Relaxed structures from a DFT study of these cases:
- an O vacancy with added N near the interface of amorphous HfO2 on amorphous In2O3
- an O vacancy near the interface of amorphous HfO2 on amorphous In2O3

They can include metastable forms and reference structures, such as a clean host or a free molecule. Learned potentials proposed many of the starting structures, and made any amorphous part.

A periodic cell (Hf40In52NO157, charge +1), relaxed in HSE06:
250
Lattice="11 0 0 0 11 0 0 0 26.2338" pbc="T T T"
O 10.88 9.491 0.003
Hf 7.733 8.115 0.221
Hf 5.57 5.502 0.304
O 9.531 7.177 0.303
O 5.792 9.47 0.291
O 10.971 4.536 0.374
In 1.792 5.644 0.518
O 3.869 6.444 0.502
O 1.024 0.848 0.583
In 9.823 0.223 0.667
O 7.714 0.871 0.761
O 2.684 3.659 0.989
O 2.735 9.693 1.113
In 4.235 8.297 1.336
In 5.697 0.36 1.397
In 0.72 2.897 1.418
O 3.754 1.286 1.601
O 6.485 7.138 1.571
O 8.643 9.37 1.655
O 9.87 1.973 1.945
In 10.749 8.308 1.865
In 7.901 2.86 2.024
O 1.506 7.171 2.032
O 5.554 4.629 2.09
In 2.08 0.165 2.449
O 6.078 2.036 2.638
In 4.184 3.092 2.671
O 0.913 4.692 2.882
O 0.222 10.117 3.036
O 8.176 4.699 3.14
O 1.298 1.944 3.313
O 4.269 7.538 3.346
In 7.484 9.319 3.319
O 5.606 10.241 3.258
In 6.353 6.053 3.414
In 10.111 5.365 3.58
In 2.363 6.449 3.736
O 10.029 7.447 3.69
In 10.235 1.531 3.999
O 8.204 2.047 4.099
O 3.456 4.55 4.114
O 7.155 7.662 4.396
O 2.645 10.598 4.524
In 6.292 1.008 4.597
O 4.306 2.071 4.643
In 1.567 3.611 4.618
In 4.209 9.099 4.805
O 10.393 3.49 4.898
O 7.872 10.509 4.95
In 0.757 9.597 5.002
O 2.225 8.061 5.196
In 8.09 3.78 5.28
O 6.294 5.138 5.37
O 1.272 5.611 5.504
In 8.898 7.575 5.554
O 10.692 0.491 5.71
O 9.173 5.558 5.656
In 4.734 3.781 5.8
In 3.181 0.922 6.139
O 5.056 10.759 6.143
O 6.642 2.516 6.206
O 1.808 2.595 6.421
O 10.313 8.904 6.409
O 4.582 8.007 6.614
In 8.977 10.57 6.667
In 10.753 4.856 6.833
In 2.573 6.767 6.895
O 7.564 7.92 7.129
O 4.101 5.283 7.168
In 5.943 6.424 7.166
O 4.187 2.411 7.458
In 0.321 1.636 7.572
O 9.824 3.167 7.69
O 1.875 10.984 7.662
In 5.663 9.466 7.842
In 6.018 1.516 7.921
O 7.384 10.865 8.049
O 1.478 5.054 8.105
O 10.103 0.127 8.407
O 9.804 6.02 8.441
O 1.528 7.732 8.389
In 2.912 3.674 8.506
O 7.182 5.242 8.601
In 0.448 9.451 8.582
O 4.689 0.038 9.023
In 8.197 7.28 9.031
O 5.912 7.793 9.066
O 1.5 2.221 9.393
In 9.005 4.004 9.432
In 0.576 6.226 9.541
O 9.65 8.81 9.62
In 2.703 0.459 9.664
O 6.478 2.389 9.718
O 4.054 4.369 10.037
In 8.628 10.919 9.983
In 6.073 4.441 10.171
O 1.47 9.988 10.414
O 9.375 1.961 10.611
O 10.657 4.61 10.551
O 6.713 10.093 10.808
In 5.558 0.862 10.922
O 7.921 7.376 11.133
In 5.721 8.055 11.12
In 0.385 2.746 11.185
O 7.889 4.341 11.304
O 3.61 7.467 11.342
O 3.609 1.319 11.392
O 0.609 7.111 11.397
O 5.745 5.934 11.687
In 9.76 8.259 11.72
In 3.659 5.436 11.798
O 1.904 4.303 11.926
In 2.029 8.649 11.904
O 9.124 10.289 11.964
In 8.329 2.64 12.444
O 6.805 1.232 12.489
In 0.175 5.419 12.743
In 7.64 5.956 12.719
O 0.933 1.463 12.831
O 10.254 3.59 13.007
In 2.985 2.468 13.084
O 5.943 8.749 13.116
O 0.252 8.985 13.229
In 7.303 10.331 13.164
O 4.37 4.039 13.291
O 9.523 6.796 13.294
In 10.438 10.883 13.441
O 3.226 9.308 13.463
O 9.228 1.492 14.036
O 7.184 3.437 14.223
O 1.632 3.696 14.415
O 3.686 1.123 14.624
O 6.778 5.995 14.593
O 0.743 6.3 14.622
Hf 4.67 8.366 14.64
O 8.878 9.381 14.584
Hf 0.08 2.528 14.674
N 3.97 6.411 14.842
In 2.291 10.531 14.806
Hf 5.448 4.344 14.954
O 6.896 0.325 15.142
Hf 10.508 7.95 15.053
O 0.49 0.451 15.22
Hf 2.308 5.288 15.494
Hf 7.953 2.171 15.643
O 1.307 8.745 15.611
O 9.673 3.559 15.704
O 6.364 8.488 15.768
O 3.635 3.804 16.04
O 3.905 9.766 16.059
Hf 4.97 0.683 16.201
O 9.241 6.486 16.24
O 3.509 7.038 16.167
O 5.937 2.583 16.333
Hf 8.106 10.008 16.447
Hf 7.194 6.817 16.463
O 9.157 0.771 16.604
O 0.882 2.368 16.693
O 5.783 5.337 16.795
O 10.072 9.255 16.853
Hf 9.414 4.697 17.314
Hf 2.327 8.501 17.301
O 1.712 5.014 17.369
Hf 0.09 0.691 17.451
O 8.067 3.189 17.527
O 6.283 10.704 17.476
O 3.668 1.126 17.648
Hf 2.603 3.041 17.689
O 7.86 8.337 17.766
O 1.558 10.316 17.836
Hf 6.299 3.949 18.086
O 0.753 7.46 18.09
O 7.715 5.586 18.285
O 4.447 3.378 18.599
O 10.628 4.426 18.812
Hf 9.967 8.573 18.803
O 8.538 10.324 18.819
O 1.514 1.571 19.009
O 10.088 1.535 19.057
O 3.241 8.986 19.119
Hf 6.613 9.648 19.109
Hf 2.958 0.083 19.385
Hf 1.244 5.788 19.353
O 5.874 7.81 19.371
O 2.153 3.838 19.628
O 3.181 6.228 19.555
O 9.075 7.188 19.922
O 4.994 10.661 19.933
Hf 0.258 2.884 20.142
O 6.167 4.438 20.128
Hf 7.179 6.384 20.238
O 10.566 9.868 20.217
Hf 8.963 0.556 20.438
Hf 4.12 3.609 20.548
Hf 4.05 7.64 20.487
O 7.232 1.766 20.615
O 0.515 7.379 20.604
O 3.701 1.642 20.8
O 7.226 10.209 21.052
O 0.321 4.863 21.184
O 1.981 10.677 21.222
O 8.461 5.097 21.303
O 9.615 2.428 21.365
Hf 5.657 0.728 21.547
O 5.492 6.638 21.503
Hf 0.872 9.04 21.719
Hf 9.94 6.484 21.836
Hf 7.468 3.461 21.852
O 1.122 2.415 21.992
O 3.223 4.68 21.982
O 7.816 7.546 22.019
O 2.803 8.026 22.023
O 5.397 2.809 22.162
O 9.36 0.062 22.376
O 10.034 8.47 22.628
O 4.286 10.902 22.749
Hf 2.506 1.027 22.813
Hf 8.066 9.514 22.886
Hf 1.35 4.399 23.003
O 6.466 4.763 23.194
O 0.711 6.433 23.159
Hf 10.257 1.724 23.298
Hf 6.463 6.79 23.376
O 6.81 0.288 23.524
O 8.241 2.757 23.54
Hf 4.453 4.363 23.625
O 6.167 8.817 23.641
O 0.85 0.55 23.834
O 3.014 2.79 23.812
O 1.164 8.997 23.816
O 9.3 6.221 23.916
O 10.796 3.59 23.99
O 4.56 6.403 23.978
Hf 2.619 7.28 23.999
O 2.509 5.192 24.5
Hf 5.033 10.278 24.554
Hf 10.48 7.837 24.685
O 8.591 8.96 24.788
O 3.158 0.422 24.878
O 3.51 8.899 24.927
O 9.373 1.07 25.037
Hf 7.449 1.721 25.107
In 9.416 4.639 25.266
O 6.914 6.539 25.39
O 4.982 3.864 25.52
Hf 1.762 10.105 25.528
O 5.494 1.109 25.586
O 1.264 7.313 25.588
In 3.544 2.236 25.877
O 7.862 3.559 26.191

A periodic cell (Hf40In52NO157, charge +1), relaxed in HSE06:
250
Lattice="11 0 0 0 11 0 0 0 26.2338" pbc="T T T"
O 7.784 3.666 0.013
O 10.869 9.508 0.015
Hf 5.713 5.419 0.346
O 9.533 7.203 0.326
Hf 7.721 8.126 0.251
O 5.761 9.427 0.329
O 10.976 4.534 0.389
In 1.837 5.619 0.471
O 3.983 6.364 0.45
O 1.004 0.849 0.576
In 9.783 0.227 0.659
O 7.686 0.901 0.746
O 2.693 3.653 0.976
O 2.716 9.704 1.093
In 4.133 8.234 1.287
In 5.684 0.32 1.424
In 0.723 2.888 1.414
O 3.747 1.275 1.607
O 6.629 7.009 1.581
O 8.624 9.406 1.655
O 9.863 1.964 1.946
In 10.796 8.282 1.862
O 1.612 7.173 1.983
In 7.889 2.844 2.057
O 5.584 4.56 2.132
In 2.081 0.151 2.456
O 6.085 1.98 2.665
In 4.197 3.05 2.697
O 0.958 4.696 2.88
O 0.252 10.069 3.042
O 8.197 4.661 3.164
O 1.299 1.927 3.295
O 4.303 7.505 3.303
In 7.495 9.284 3.334
O 5.619 10.21 3.285
In 6.389 6.003 3.439
In 10.131 5.318 3.568
In 2.389 6.406 3.719
O 10.066 7.404 3.669
In 10.243 1.501 3.996
O 8.217 2.019 4.12
O 3.482 4.517 4.121
O 7.18 7.626 4.407
O 2.673 10.56 4.503
In 6.306 0.969 4.614
In 1.598 3.575 4.613
O 4.311 2.039 4.655
In 4.241 9.059 4.786
O 10.427 3.463 4.868
O 7.896 10.477 4.949
In 0.798 9.565 5.017
O 2.266 8.018 5.183
In 8.121 3.731 5.326
O 6.325 5.083 5.378
O 1.306 5.578 5.494
In 8.935 7.528 5.548
O 10.695 0.435 5.687
O 9.207 5.517 5.656
In 4.753 3.734 5.826
In 3.197 0.871 6.132
O 5.086 10.727 6.139
O 6.651 2.467 6.223
O 1.804 2.52 6.395
O 10.347 8.849 6.411
O 4.618 7.966 6.601
In 8.982 10.508 6.669
In 10.8 4.808 6.805
In 2.609 6.712 6.888
In 5.975 6.377 7.15
O 7.603 7.87 7.122
O 4.137 5.248 7.168
In 0.323 1.551 7.542
O 4.189 2.354 7.462
O 9.812 3.106 7.602
O 1.877 10.865 7.592
In 5.69 9.388 7.847
In 6.011 1.405 7.897
O 1.51 4.964 8.072
O 7.399 10.773 8.058
O 10.116 0.043 8.386
O 9.829 5.983 8.44
O 1.512 7.636 8.37
In 2.91 3.574 8.549
O 7.201 5.164 8.537
In 0.415 9.347 8.547
In 8.191 7.224 9.042
O 4.699 10.937 8.98
O 5.98 7.728 9.084
O 1.516 2.08 9.341
In 9.034 4.019 9.309
In 0.627 6.109 9.54
In 2.703 0.287 9.593
O 6.464 2.28 9.691
O 9.615 8.778 9.668
O 4.061 4.314 10.033
In 8.633 10.782 10.021
In 6.071 4.331 10.087
O 10.721 4.432 10.435
O 1.444 9.85 10.369
O 9.437 1.726 10.592
O 6.692 10.058 10.84
In 5.533 0.821 10.918
In 0.403 2.587 11.129
O 7.942 4.179 11.144
O 7.941 7.228 11.15
O 3.634 7.377 11.165
In 5.721 7.955 11.161
O 3.558 1.089 11.339
O 0.57 6.959 11.414
O 5.839 5.795 11.621
O 1.972 4.125 11.828
In 9.71 8.153 11.752
In 2.035 8.492 11.828
In 3.74 5.334 11.878
O 8.991 10.169 12.133
In 8.398 2.496 12.277
O 6.746 1.268 12.534
In 0.329 5.244 12.728
In 7.67 5.647 12.673
O 0.947 1.414 12.845
O 10.252 3.528 12.915
In 2.947 2.323 12.978
O 4.612 3.508 13.062
O 5.817 8.749 13.151
O 0.153 8.867 13.186
In 7.132 10.326 13.186
O 9.409 6.644 13.36
O 3.065 9.023 13.519
In 10.3 10.742 13.641
O 9.212 1.528 13.986
N 3.925 6.002 13.976
O 7.304 3.91 14.123
O 5.375 6.153 14.214
O 1.606 3.808 14.362
O 0.804 6.296 14.52
O 3.64 1.02 14.578
Hf 0.134 2.54 14.641
Hf 4.535 8.057 14.684
In 2.234 10.442 14.724
Hf 5.277 4.161 14.795
Hf 10.42 7.757 14.941
O 9.037 9.366 14.926
O 6.965 0.349 15.162
O 0.502 0.465 15.21
Hf 7.971 2.327 15.492
Hf 2.402 5.448 15.482
O 9.706 3.664 15.621
O 1.017 8.765 15.682
O 6.265 8.218 15.789
O 3.621 3.851 15.976
O 3.829 9.718 15.994
Hf 4.939 0.6 16.132
O 5.937 2.57 16.129
O 9.127 6.576 16.343
O 3.338 7.157 16.253
O 9.198 1.056 16.523
O 0.933 2.43 16.622
O 6.015 5.327 16.603
Hf 8.23 10.303 16.63
Hf 7.12 7.069 17.04
Hf 2.286 8.569 17.234
Hf 9.39 4.724 17.269
O 8.031 3.23 17.42
O 1.772 5.054 17.358
O 10.169 9.894 17.41
O 6.129 10.491 17.38
Hf 0.12 0.737 17.488
O 3.761 1.187 17.633
Hf 2.58 3.091 17.652
O 1.69 10.463 17.802
O 8.145 8.59 17.921
Hf 6.297 4.01 18.014
O 0.722 7.467 18.077
O 7.753 5.522 18.435
O 4.442 3.488 18.537
O 10.636 4.455 18.751
O 8.118 10.889 18.783
Hf 10.134 8.548 18.925
O 1.539 1.65 18.985
O 6.053 7.659 18.96
O 10.114 1.582 19.097
O 3.237 9.028 19.052
Hf 6.564 9.696 19.128
Hf 2.979 0.144 19.33
Hf 1.249 5.81 19.315
O 2.153 3.881 19.613
O 3.16 6.267 19.612
O 9.037 7.232 19.987
O 4.959 10.594 20.011
Hf 0.251 2.943 20.133
O 6.117 4.487 20.148
Hf 7.183 6.388 20.326
O 10.4 9.95 20.302
Hf 8.912 0.655 20.446
Hf 4.124 3.649 20.511
O 0.464 7.526 20.548
Hf 3.955 7.765 20.451
O 7.174 1.832 20.696
O 3.749 1.677 20.762
O 0.319 4.935 21.141
O 7.208 10.199 21.099
O 1.94 10.746 21.178
O 8.492 5.106 21.322
O 9.591 2.494 21.388
O 5.525 6.999 21.391
Hf 5.649 0.755 21.599
Hf 0.827 9.146 21.755
Hf 7.435 3.516 21.883
Hf 9.928 6.531 21.856
O 1.122 2.476 21.967
O 3.218 4.703 21.952
O 2.738 8.123 21.972
O 7.846 7.526 22.121
O 5.362 2.851 22.229
O 9.302 0.14 22.431
O 10.017 8.523 22.667
Hf 2.483 1.081 22.797
O 4.242 10.936 22.77
Hf 8.08 9.559 22.903
Hf 1.35 4.439 22.971
O 6.394 4.917 23.059
O 0.759 6.491 23.076
Hf 10.231 1.78 23.307
Hf 6.355 6.921 23.388
O 6.769 0.39 23.542
O 8.208 2.894 23.608
Hf 4.428 4.402 23.598
O 6.157 8.927 23.651
O 0.82 0.587 23.789
O 2.986 2.829 23.804
O 4.454 6.482 23.802
O 1.145 9.044 23.832
O 10.81 3.637 23.981
O 9.394 6.234 23.961
Hf 2.562 7.322 23.962
O 2.493 5.221 24.49
Hf 4.988 10.322 24.578
Hf 10.456 7.878 24.719
O 8.576 9 24.821
O 3.12 0.471 24.877
O 3.483 8.927 24.928
O 9.346 1.167 25.059
Hf 7.401 1.778 25.119
In 9.419 4.639 25.282
O 6.869 6.594 25.344
O 5.03 3.867 25.463
Hf 1.74 10.154 25.538
O 5.463 1.111 25.63
O 1.246 7.305 25.579
In 3.558 2.265 25.872

A periodic cell (Hf40In52NO157, net moment 1 μB), relaxed in HSE06:
250
Lattice="11 0 0 0 11 0 0 0 26.2338" pbc="T T T"
O 10.875 9.491 0.024
Hf 7.721 8.109 0.247
O 9.523 7.166 0.307
O 5.786 9.455 0.301
O 10.993 4.531 0.394
Hf 5.561 5.508 0.352
O 3.862 6.452 0.531
O 1.04 0.852 0.577
In 1.787 5.667 0.581
In 9.832 0.225 0.651
O 7.736 0.839 0.748
O 2.712 3.665 0.998
O 2.735 9.708 1.104
In 5.726 0.346 1.406
In 0.754 2.896 1.423
In 4.221 8.307 1.376
O 3.782 1.284 1.615
O 6.501 7.124 1.626
O 8.638 9.326 1.702
O 9.892 1.96 1.929
In 10.724 8.316 1.907
In 7.937 2.862 2.042
O 5.58 4.613 2.125
O 1.5 7.217 2.065
In 2.099 0.165 2.454
O 6.118 2.022 2.636
In 4.203 3.082 2.7
O 0.994 4.738 2.893
O 8.3 4.738 2.947
O 0.217 10.149 3.06
O 1.344 1.956 3.299
O 5.633 10.232 3.269
In 6.591 5.914 3.433
O 4.186 7.61 3.363
In 7.468 9.238 3.366
In 10.157 5.33 3.615
In 2.354 6.469 3.783
O 10.078 7.436 3.758
In 10.273 1.491 3.961
O 8.241 2.071 4.132
O 3.49 4.533 4.159
O 7.209 7.578 4.453
O 2.652 10.596 4.522
In 6.332 0.995 4.585
In 1.588 3.621 4.648
O 4.354 2.045 4.659
O 10.448 3.45 4.823
In 4.197 9.093 4.85
In 0.771 9.598 5.025
O 7.884 10.488 4.952
O 2.219 8.066 5.282
O 6.415 5.028 5.411
In 8.288 3.593 5.586
O 1.292 5.601 5.556
In 8.971 7.519 5.637
O 10.692 0.48 5.696
O 9.214 5.491 5.653
In 4.786 3.76 5.813
In 3.192 0.905 6.143
O 5.059 10.725 6.178
O 6.673 2.408 6.251
O 1.812 2.557 6.42
O 10.345 8.916 6.453
O 4.617 7.962 6.624
In 8.979 10.557 6.672
In 10.767 4.939 6.965
In 2.606 6.758 6.976
In 6.004 6.378 7.143
O 4.165 5.253 7.205
O 7.588 7.872 7.16
In 0.323 1.601 7.534
O 4.195 2.392 7.467
O 9.632 3.138 7.462
O 1.876 10.941 7.64
In 5.979 1.407 7.907
In 5.688 9.381 7.877
O 1.544 5.027 8.129
O 7.382 10.79 8.063
O 10.045 6.418 8.272
O 10.108 0.128 8.392
O 1.643 7.708 8.531
In 2.955 3.645 8.554
O 7.261 5.165 8.616
In 0.398 9.336 8.583
O 4.686 10.996 9.025
In 8.269 7.188 9.055
O 5.939 7.696 9.083
O 1.492 2.201 9.367
In 8.705 3.54 9.372
In 2.659 0.403 9.633
O 6.592 2.402 9.634
In 0.649 6.093 9.667
O 9.579 8.874 9.664
In 8.609 10.817 9.99
O 4.039 4.285 10.15
O 10.43 4.404 10.064
In 6.033 4.495 10.197
O 1.385 9.996 10.428
O 9.306 1.831 10.627
O 6.678 10.03 10.801
In 5.576 0.825 10.892
In 0.353 2.896 11.109
O 7.935 7.318 11.144
In 5.686 8.03 11.135
O 3.578 7.471 11.24
O 3.613 1.218 11.349
O 7.811 4.27 11.334
O 0.477 7.164 11.412
O 1.668 4.726 11.559
O 5.729 5.939 11.728
In 9.705 8.278 11.775
In 3.631 5.461 11.926
In 1.999 8.621 11.859
O 9.051 10.284 12.04
O 6.76 1.171 12.498
In 8.279 2.594 12.451
O 0.957 1.585 12.73
In 7.663 5.907 12.718
O 10.239 3.682 12.897
In 0.206 5.521 12.907
In 3.041 2.288 13.082
O 4.444 3.781 13.117
O 5.868 8.703 13.149
In 7.236 10.267 13.227
O 0.216 9.046 13.259
In 10.503 10.985 13.319
O 9.508 6.814 13.36
O 3.144 9.186 13.496
O 9.281 1.551 14.013
O 7.179 3.408 14.187
O 1.639 3.86 14.222
N 4.044 6.113 14.217
O 3.671 1.039 14.619
Hf 0.119 2.638 14.607
O 6.847 5.939 14.604
O 0.747 6.382 14.732
Hf 4.549 8.189 14.664
O 8.772 9.307 14.661
Hf 5.417 4.326 14.841
In 2.259 10.462 14.829
O 0.513 0.542 15.128
Hf 10.449 8.017 15.108
O 6.908 0.34 15.156
Hf 2.404 5.434 15.497
Hf 7.951 2.193 15.631
O 9.689 3.62 15.662
O 1.211 8.828 15.681
O 6.21 8.412 15.797
O 3.609 3.821 15.954
O 3.864 9.759 16.076
Hf 4.949 0.638 16.209
O 3.335 7.165 16.215
O 5.923 2.578 16.312
O 9.245 6.532 16.276
Hf 7.16 6.822 16.443
Hf 8.099 10.051 16.48
O 9.159 0.807 16.594
O 0.904 2.435 16.611
O 5.723 5.343 16.721
O 10.052 9.329 16.895
Hf 9.405 4.736 17.29
Hf 2.292 8.511 17.336
Hf 0.103 0.756 17.405
O 1.761 5.044 17.372
O 8.056 3.229 17.483
O 6.262 10.695 17.479
O 3.676 1.153 17.645
Hf 2.591 3.103 17.658
O 7.834 8.36 17.756
O 1.533 10.392 17.857
Hf 6.26 3.974 18.02
O 0.693 7.476 18.119
O 7.664 5.604 18.256
O 4.418 3.428 18.573
O 10.625 4.44 18.784
Hf 9.937 8.593 18.813
O 8.502 10.351 18.824
O 10.099 1.533 19.046
O 1.512 1.647 18.957
Hf 6.591 9.65 19.119
O 3.192 9.022 19.157
Hf 2.935 0.123 19.371
Hf 1.225 5.811 19.358
O 5.851 7.819 19.379
O 2.144 3.874 19.637
O 3.154 6.268 19.575
O 9.046 7.191 19.918
O 4.977 10.676 19.93
Hf 0.253 2.908 20.131
O 6.151 4.441 20.1
Hf 7.152 6.38 20.232
O 10.521 9.874 20.246
Hf 8.964 0.562 20.436
Hf 4.109 3.631 20.537
Hf 4.031 7.671 20.503
O 7.225 1.766 20.619
O 0.493 7.398 20.632
O 3.687 1.665 20.791
O 7.208 10.208 21.062
O 0.298 4.88 21.178
O 1.948 10.713 21.216
O 9.614 2.435 21.35
O 8.443 5.104 21.299
Hf 5.647 0.737 21.544
O 5.478 6.648 21.507
Hf 0.852 9.064 21.734
Hf 7.448 3.466 21.846
Hf 9.914 6.501 21.844
O 1.115 2.438 21.989
O 3.214 4.685 21.983
O 7.806 7.548 22.03
O 2.782 8.05 22.04
O 5.387 2.818 22.154
O 9.344 0.075 22.383
O 10.017 8.482 22.648
O 4.274 10.912 22.749
Hf 2.5 1.047 22.812
Hf 8.053 9.522 22.896
Hf 1.337 4.418 23.005
O 6.454 4.77 23.194
O 0.691 6.437 23.169
Hf 10.25 1.741 23.287
Hf 6.451 6.794 23.387
O 6.797 0.288 23.529
O 8.228 2.741 23.518
Hf 4.438 4.379 23.634
O 6.152 8.822 23.642
O 0.847 0.563 23.826
O 3.017 2.797 23.822
O 1.142 9.003 23.834
O 9.282 6.226 23.931
O 10.781 3.606 23.991
O 4.543 6.422 23.971
Hf 2.602 7.287 24.011
O 2.505 5.198 24.495
Hf 5.025 10.284 24.557
Hf 10.466 7.841 24.703
O 8.572 8.965 24.808
O 3.158 0.435 24.881
O 3.496 8.911 24.924
O 9.383 1.08 25.026
Hf 7.458 1.723 25.108
In 9.428 4.66 25.301
O 6.881 6.546 25.413
O 4.988 3.886 25.53
Hf 1.759 10.121 25.533
O 5.502 1.109 25.599
O 1.252 7.301 25.6
In 3.567 2.241 25.89
O 7.884 3.536 26.181

A periodic cell (Hf40In52NO157, charge -1), relaxed in HSE06:
250
Lattice="11 0 0 0 11 0 0 0 26.2338" pbc="T T T"
O 10.877 9.495 0.03
Hf 7.721 8.117 0.24
Hf 5.559 5.517 0.348
O 9.522 7.165 0.299
O 5.793 9.464 0.296
O 10.996 4.54 0.402
O 3.863 6.465 0.535
In 9.835 0.231 0.642
O 1.046 0.853 0.58
In 1.79 5.678 0.581
O 7.739 0.844 0.747
O 2.714 3.672 1
O 2.745 9.706 1.109
In 5.73 0.353 1.404
In 0.759 2.902 1.431
In 4.242 8.314 1.391
O 3.784 1.288 1.615
O 6.497 7.139 1.63
O 8.645 9.324 1.7
O 9.898 1.96 1.923
In 10.725 8.317 1.911
In 7.942 2.863 2.043
O 5.574 4.622 2.123
O 1.498 7.217 2.076
In 2.105 0.162 2.456
O 6.118 2.031 2.632
In 4.202 3.086 2.704
O 1.004 4.737 2.9
O 8.305 4.743 2.94
O 0.224 10.145 3.072
O 1.351 1.953 3.298
O 5.643 10.227 3.254
In 6.593 5.911 3.434
O 4.19 7.606 3.372
In 7.473 9.228 3.362
In 10.163 5.318 3.627
In 2.354 6.464 3.794
O 10.07 7.423 3.751
In 10.274 1.47 3.952
O 8.241 2.06 4.123
O 3.488 4.533 4.169
O 7.212 7.572 4.456
O 2.666 10.585 4.515
In 6.337 0.987 4.581
O 4.359 2.045 4.654
In 1.581 3.617 4.661
O 10.441 3.433 4.79
In 4.209 9.083 4.865
O 7.899 10.48 4.941
In 0.792 9.602 5.043
O 2.232 8.055 5.296
O 6.429 5.018 5.406
In 8.306 3.575 5.592
O 1.279 5.593 5.567
In 8.982 7.505 5.633
O 10.695 0.468 5.69
O 9.236 5.478 5.676
In 4.796 3.755 5.817
In 3.203 0.898 6.136
O 6.677 2.4 6.244
O 5.076 10.722 6.156
O 1.81 2.532 6.41
O 10.36 8.898 6.451
O 4.642 7.957 6.631
In 8.988 10.538 6.67
In 10.769 4.942 7.026
In 2.62 6.737 6.99
O 4.187 5.246 7.209
In 6.026 6.364 7.154
O 7.618 7.855 7.164
O 9.632 3.114 7.437
In 0.333 1.577 7.536
O 4.199 2.385 7.463
O 1.883 10.909 7.606
In 5.981 1.382 7.889
In 5.716 9.356 7.896
O 7.392 10.775 8.045
O 1.581 5.012 8.129
O 10.096 6.442 8.316
O 10.119 0.102 8.387
O 1.673 7.688 8.547
In 2.973 3.62 8.59
O 7.278 5.131 8.6
In 0.38 9.278 8.588
O 4.691 10.966 8.985
In 8.288 7.161 9.069
O 5.971 7.652 9.079
O 1.513 2.164 9.362
In 8.697 3.486 9.362
In 2.66 0.345 9.598
O 6.595 2.367 9.62
In 0.72 6.048 9.719
O 9.575 8.867 9.676
O 10.463 4.338 9.955
In 8.611 10.791 10
O 4.041 4.253 10.188
In 6.032 4.471 10.187
O 1.374 9.966 10.419
O 9.308 1.791 10.625
O 6.68 9.988 10.741
In 5.589 0.777 10.873
In 0.361 2.9 11.101
In 5.694 7.994 11.142
O 7.964 7.295 11.151
O 3.599 7.459 11.192
O 3.617 1.092 11.324
O 7.836 4.235 11.298
O 0.485 7.167 11.429
O 1.666 4.752 11.509
O 5.776 5.904 11.698
In 9.716 8.267 11.796
In 2.027 8.594 11.842
In 3.674 5.456 12.033
O 9.029 10.262 12.066
In 8.264 2.569 12.442
O 6.768 1.119 12.482
O 0.977 1.596 12.718
In 7.698 5.866 12.706
O 10.235 3.684 12.859
In 0.252 5.506 12.947
In 3.067 2.193 13.031
O 4.498 3.604 13.058
O 5.838 8.685 13.149
In 10.501 0.002 13.31
O 0.203 9.063 13.278
In 7.213 10.225 13.266
O 9.529 6.791 13.371
O 3.107 9.105 13.532
O 9.282 1.562 14.006
N 4.004 6.059 14.127
O 7.179 3.439 14.158
O 1.584 3.938 14.221
O 3.655 0.998 14.61
Hf 0.12 2.664 14.601
O 6.844 5.975 14.571
Hf 5.352 4.385 14.742
O 0.775 6.448 14.733
Hf 4.488 8.049 14.664
O 8.73 9.273 14.699
In 2.245 10.431 14.832
O 0.515 0.559 15.118
Hf 10.446 8.024 15.115
O 6.901 0.346 15.157
Hf 2.46 5.527 15.474
Hf 7.921 2.224 15.612
O 9.681 3.649 15.644
O 1.181 8.848 15.722
O 6.125 8.374 15.819
O 3.601 3.854 15.927
O 3.807 9.779 16.135
Hf 4.922 0.621 16.211
O 5.915 2.563 16.319
O 9.26 6.554 16.283
O 3.32 7.207 16.338
Hf 7.151 6.836 16.412
Hf 8.096 10.089 16.495
O 9.142 0.847 16.591
O 0.89 2.456 16.603
O 5.715 5.358 16.676
O 10.052 9.401 16.921
Hf 9.402 4.753 17.279
Hf 0.086 0.775 17.397
O 1.767 5.069 17.389
Hf 2.288 8.559 17.371
O 8.046 3.257 17.462
O 6.249 10.694 17.476
O 3.668 1.179 17.649
Hf 2.571 3.155 17.63
O 7.831 8.381 17.75
O 1.507 10.434 17.903
Hf 6.232 3.987 17.968
O 0.668 7.505 18.145
O 7.644 5.622 18.237
O 4.394 3.465 18.561
O 10.612 4.455 18.787
Hf 9.925 8.612 18.807
O 8.479 10.38 18.833
O 1.502 1.692 18.954
O 10.091 1.544 19.052
Hf 6.578 9.666 19.12
O 3.174 9.051 19.208
Hf 1.22 5.828 19.346
Hf 2.921 0.167 19.367
O 5.843 7.837 19.396
O 3.151 6.275 19.604
O 2.133 3.898 19.651
O 9.048 7.19 19.911
O 4.974 10.719 19.918
Hf 0.246 2.93 20.129
O 6.148 4.448 20.08
Hf 7.148 6.382 20.206
O 10.497 9.881 20.26
Hf 8.958 0.577 20.441
Hf 4.096 3.666 20.524
Hf 4.027 7.683 20.517
O 7.221 1.779 20.627
O 0.497 7.41 20.657
O 3.676 1.697 20.796
O 7.191 10.225 21.072
O 0.283 4.898 21.189
O 1.93 10.743 21.227
O 8.427 5.123 21.304
O 9.607 2.453 21.352
Hf 5.634 0.761 21.534
O 5.48 6.641 21.51
Hf 0.847 9.083 21.735
Hf 7.44 3.481 21.842
Hf 9.908 6.519 21.838
O 1.104 2.458 22.001
O 3.204 4.699 21.995
O 7.805 7.571 22.023
O 2.784 8.066 22.057
O 5.38 2.842 22.152
O 9.338 0.092 22.39
O 10.015 8.498 22.655
O 4.273 10.93 22.749
Hf 2.492 1.062 22.815
Hf 8.047 9.535 22.895
Hf 1.327 4.436 23.008
O 6.456 4.774 23.21
O 0.678 6.45 23.191
Hf 10.247 1.76 23.284
Hf 6.46 6.798 23.376
O 6.796 0.294 23.545
O 8.22 2.747 23.514
Hf 4.437 4.388 23.632
O 6.151 8.826 23.646
O 0.842 0.581 23.834
O 3.017 2.807 23.831
O 1.142 9.017 23.839
O 9.265 6.241 23.928
O 10.772 3.624 24.001
O 4.547 6.43 23.976
Hf 2.607 7.298 24.017
O 2.5 5.211 24.503
Hf 5.028 10.296 24.554
Hf 10.468 7.849 24.7
O 8.574 8.979 24.811
O 3.158 0.44 24.884
O 3.5 8.92 24.924
O 9.384 1.097 25.028
Hf 7.458 1.734 25.106
In 9.426 4.685 25.312
O 6.88 6.555 25.414
O 4.985 3.896 25.532
Hf 1.765 10.123 25.539
O 5.501 1.121 25.602
O 1.257 7.322 25.609
In 3.567 2.247 25.891
O 7.885 3.548 26.184
